Relaxed crystal structures

Ca3V2O8 (R-3m), relaxed in r2SCAN:
{"group": "R-3m", "cell": {"a": 6.71, "c": 13.877}, "sites": [["Ca", "9e", 0.5, 0, 0], ["V", "6c", 0, 0, 0.1226], ["O", "6c", 0, 0, 0.2507], ["O", "18h", 0.1402, 0.8598, 0.0863]]}

Hg3V2O8 (R-3m), relaxed in r2SCAN:
{"group": "R-3m", "cell": {"a": 6.668, "c": 14.406}, "sites": [["Hg", "9e", 0.5, 0, 0], ["V", "6c", 0, 0, 0.1248], ["O", "6c", 0, 0, 0.2538], ["O", "18h", 0.1388, 0.8612, 0.0881]]}

Ag2VO4 (Imma), relaxed in r2SCAN:
{"group": "Imma", "cell": {"a": 5.839, "b": 6.413, "c": 9.83}, "sites": [["Ag", "4a", 0, 0, 0], ["Ag", "4d", 0.25, 0.25, 0.75], ["V", "4e", 0, 0.25, 0.3855], ["O", "8h", 0, 0.0362, 0.2884], ["O", "8i", 0.2488, 0.25, 0.0101]]}

Ag2VO4 (Cmcm), relaxed in r2SCAN:
{"group": "Cmcm", "cell": {"a": 5.655, "b": 9.822, "c": 6.871}, "sites": [["Ag", "4a", 0, 0, 0], ["Ag", "4c", 0, 0.7041, 0.25], ["V", "4c", 0, 0.375, 0.25], ["O", "8f", 0, 0.2741, 0.0547], ["O", "8g", 0.2581, 0.4789, 0.25]]}

Ag2VO4 (C2/m), relaxed in r2SCAN:
{"group": "C2/m", "cell": {"a": 12.258, "b": 5.743, "c": 6.656, "beta": 128.1}, "sites": [["Ag", "2a", 0, 0, 0], ["Ag", "2c", 0, 0, 0.5], ["Ag", "4e", 0.25, 0.25, 0], ["V", "4i", 0.6107, 0, 0.3595], ["O", "4i", 0.6901, 0, 0.6761], ["O", "4i", 0.7235, 0, 0.3028], ["O", "8j", 0.004, 0.2437, 0.2238]]}
